Relaxed structures: Fm-3m PbTe(110) on P21/c LaTaO4(100)

3 cells of PbTe(110) on 2 of LaTaO4(100), with [1-1-2] along [001]; the film is strained by −1.3% and −2.1% in the plane and +1.4% along its normal. The learned potential PET-MAD placed the film on the substrate, for up to three pairs of terminations. DFT then relaxed up to 6 Å on each side of the interface, with the rest of the substrate held and the rest of the film rigid, and the same atoms of each slab alone.

The interface (24 La, 96 O, 30 Pb, 24 Ta and 30 Te atoms), relaxed in r2SCAN+rVV10:
204
Lattice="0 7.7989 0 -11.1223 0 0 0 0 57.6" pbc="T T F"
O -11.079 1.826 6.725
O -5.517 1.826 6.725
O -8.385 5.723 6.725
O -2.824 5.723 6.725
O -8.281 1.549 7.041
O -2.72 1.549 7.041
O -5.62 5.449 7.041
O -0.059 5.449 7.041
La -7.017 3.585 7.337
La -1.456 3.585 7.337
La -6.885 7.484 7.345
La -1.324 7.484 7.345
Ta -9.809 1.712 8.152
Ta -4.247 1.712 8.152
O -9.312 3.674 8.246
O -3.75 3.674 8.246
Ta -9.654 5.61 8.153
Ta -4.093 5.61 8.153
O -10.151 7.573 8.243
O -4.59 7.573 8.243
O -6.008 2.254 9.174
O -0.446 2.254 9.174
O -7.895 6.155 9.175
O -2.334 6.155 9.175
O -8.781 1.475 9.884
O -3.22 1.475 9.884
O -10.682 5.376 9.886
O -5.121 5.376 9.886
O -6.486 0.027 10.775
O -0.924 0.027 10.775
Ta -7.049 1.917 10.794
Ta -1.488 1.917 10.794
O -7.417 3.927 10.777
O -1.855 3.927 10.777
Ta -6.853 5.817 10.795
Ta -1.292 5.817 10.795
La -9.851 0.104 12.104
La -4.29 0.104 12.104
O -5.617 2.197 12.055
O -0.056 2.197 12.055
La -9.613 4.004 12.104
La -4.052 4.004 12.104
O -8.286 6.096 12.055
O -2.725 6.096 12.055
O -8.25 1.884 12.397
O -2.689 1.884 12.397
O -5.653 5.783 12.397
O -0.092 5.783 12.397
O -11.03 0.253 14.148
O -5.469 0.253 14.148
O -8.434 4.153 14.148
O -2.873 4.153 14.148
La -7.07 2.033 14.441
La -1.509 2.033 14.441
La -6.833 5.932 14.441
La -1.271 5.932 14.441
O -11.067 3.839 14.49
O -5.506 3.839 14.49
O -8.397 7.739 14.49
O -2.836 7.739 14.49
Ta -9.821 0.177 15.753
Ta -4.26 0.177 15.753
O -9.263 2.111 15.758
O -3.702 2.111 15.758
Ta -9.643 4.077 15.753
Ta -4.082 4.077 15.753
O -10.201 6.011 15.758
O -4.64 6.011 15.758
O -6.032 0.714 16.602
O -0.471 0.714 16.602
O -7.871 4.613 16.602
O -2.31 4.613 16.602
O -10.651 3.814 17.409
O -5.09 3.814 17.409
O -8.813 7.713 17.409
O -3.252 7.713 17.409
Ta -7.04 0.451 18.259
Ta -1.479 0.451 18.259
O -7.421 2.416 18.253
O -1.86 2.416 18.253
Ta -6.863 4.35 18.259
Ta -1.301 4.35 18.259
O -6.482 6.316 18.253
O -0.921 6.316 18.253
O -5.617 0.688 19.522
O -0.056 0.688 19.522
O -8.286 4.587 19.522
O -2.725 4.587 19.522
La -9.613 2.494 19.57
La -4.052 2.494 19.57
La -9.851 6.394 19.57
La -4.29 6.394 19.57
O -8.25 0.375 19.863
O -2.689 0.375 19.863
O -5.653 4.274 19.863
O -0.092 4.274 19.863
O -8.434 2.643 21.614
O -2.873 2.643 21.614
O -11.03 6.543 21.614
O -5.469 6.543 21.614
La -7.07 0.524 21.907
La -1.509 0.524 21.907
La -6.833 4.423 21.907
La -1.271 4.423 21.907
O -11.067 2.33 21.956
O -5.506 2.33 21.956
O -8.397 6.23 21.956
O -2.836 6.23 21.956
O -3.699 0.602 23.223
Ta -9.622 2.578 23.21
Ta -4.084 2.586 23.227
Ta -9.839 6.463 23.243
Ta -4.258 6.508 23.201
O -9.287 0.581 23.278
O -10.125 4.489 23.266
O -4.662 4.502 23.288
O -7.819 2.815 24.022
O -0.437 6.9 24.131
O -2.404 3.108 24.207
O -5.979 6.958 24.177
O -3.13 6.15 24.728
O -10.793 2.237 24.759
O -5.069 2.248 24.863
O -8.852 6.333 24.963
O -6.559 4.67 25.515
O -1.873 0.778 25.766
Ta -6.908 2.725 25.83
Ta -7.044 6.528 25.826
Ta -1.327 2.709 25.897
O -0.962 4.667 25.939
Ta -1.46 6.636 25.885
O -7.252 0.751 25.955
La -4.204 4.649 26.332
La -9.658 0.834 26.358
O -8.56 3.01 26.66
La -4.174 0.793 26.772
O -5.506 6.603 26.979
O -11.042 6.894 26.975
O -2.858 2.862 27.055
O -2.788 6.478 27.206
O -0.076 2.472 27.321
O -5.674 2.825 27.262
La -10.016 4.712 27.369
O -8.149 6.318 27.488
Pb -6.721 5.884 29.401
Te -8.321 3.161 29.926
Pb -10.291 0.507 30.036
Te -4.578 0.527 30.011
Pb -2.758 3.084 30.015
Te -0.841 5.66 29.97
Te -8.281 7.057 31.959
Te -0.87 1.813 32.142
Pb -6.453 1.898 32.09
Pb -10.11 4.434 32.092
Te -4.586 4.435 32.102
Pb -2.763 6.969 32.135
Pb -10.141 0.52 34.508
Te -4.58 0.52 34.508
Te -8.288 3.12 34.508
Pb -2.726 3.12 34.508
Pb -6.434 5.72 34.508
Te -0.873 5.72 34.508
Pb -6.434 1.82 36.84
Te -0.873 1.82 36.84
Pb -10.141 4.42 36.84
Te -4.58 4.42 36.84
Te -8.288 7.019 36.84
Pb -2.726 7.019 36.84
Pb -10.141 0.52 39.172
Te -4.58 0.52 39.172
Te -8.288 3.12 39.172
Pb -2.726 3.12 39.172
Pb -6.434 5.72 39.172
Te -0.873 5.72 39.172
Pb -6.434 1.82 41.503
Te -0.873 1.82 41.503
Pb -10.141 4.42 41.503
Te -4.58 4.42 41.503
Te -8.288 7.019 41.503
Pb -2.726 7.019 41.503
Pb -10.141 0.52 43.835
Te -4.58 0.52 43.835
Te -8.288 3.12 43.835
Pb -2.726 3.12 43.835
Pb -6.434 5.72 43.835
Te -0.873 5.72 43.835
Pb -6.434 1.82 46.167
Te -0.873 1.82 46.167
Pb -10.141 4.42 46.167
Te -4.58 4.42 46.167
Te -8.288 7.019 46.167
Pb -2.726 7.019 46.167
Te -4.582 0.519 48.604
Te -8.289 3.119 48.604
Te -0.874 5.718 48.604
Pb -10.141 0.519 48.736
Pb -2.726 3.119 48.736
Pb -6.433 5.719 48.736
Pb -6.429 1.833 50.693
Pb -10.137 4.432 50.693
Pb -2.722 7.032 50.693
Te -0.876 1.817 50.866
Te -4.583 4.417 50.866
Te -8.29 7.017 50.866

The strained slab of Fm-3m PbTe(110) alone (30 Pb and 30 Te atoms), relaxed in r2SCAN+rVV10:
60
Lattice="0 7.7989 0 -11.1223 0 0 0 0 34.56" pbc="T T F"
Te -4.586 0.471 6.757
Te -8.294 3.071 6.757
Te -0.88 5.67 6.757
Pb -10.077 0.567 6.975
Pb -2.663 3.166 6.976
Pb -6.37 5.766 6.975
Pb -6.43 1.783 8.891
Pb -10.138 4.383 8.892
Pb -2.723 6.982 8.891
Te -0.88 1.768 9.046
Te -4.587 4.368 9.047
Te -8.294 6.968 9.046
Pb -10.138 0.483 11.451
Te -4.577 0.483 11.451
Te -8.284 3.083 11.451
Pb -2.723 3.083 11.451
Pb -6.43 5.682 11.451
Te -0.869 5.682 11.451
Pb -6.43 1.783 13.783
Te -0.869 1.783 13.783
Pb -10.138 4.382 13.783
Te -4.577 4.382 13.783
Te -8.284 6.982 13.783
Pb -2.723 6.982 13.783
Pb -10.138 0.483 16.115
Te -4.577 0.483 16.115
Te -8.284 3.083 16.115
Pb -2.723 3.083 16.115
Pb -6.43 5.682 16.115
Te -0.869 5.682 16.115
Pb -6.43 1.783 18.447
Te -0.869 1.783 18.447
Pb -10.138 4.382 18.447
Te -4.577 4.382 18.447
Te -8.284 6.982 18.447
Pb -2.723 6.982 18.447
Pb -10.138 0.483 20.779
Te -4.577 0.483 20.779
Te -8.284 3.083 20.779
Pb -2.723 3.083 20.779
Pb -6.43 5.682 20.779
Te -0.869 5.682 20.779
Pb -6.43 1.783 23.11
Te -0.869 1.783 23.11
Pb -10.138 4.382 23.11
Te -4.577 4.382 23.11
Te -8.284 6.982 23.11
Pb -2.723 6.982 23.11
Te -4.578 0.482 25.547
Te -8.286 3.081 25.547
Te -0.871 5.681 25.547
Pb -10.137 0.482 25.68
Pb -2.722 3.082 25.68
Pb -6.43 5.681 25.68
Pb -6.426 1.795 27.636
Pb -10.133 4.395 27.636
Pb -2.718 6.995 27.636
Te -0.872 1.78 27.81
Te -4.58 4.38 27.81
Te -8.287 6.979 27.81
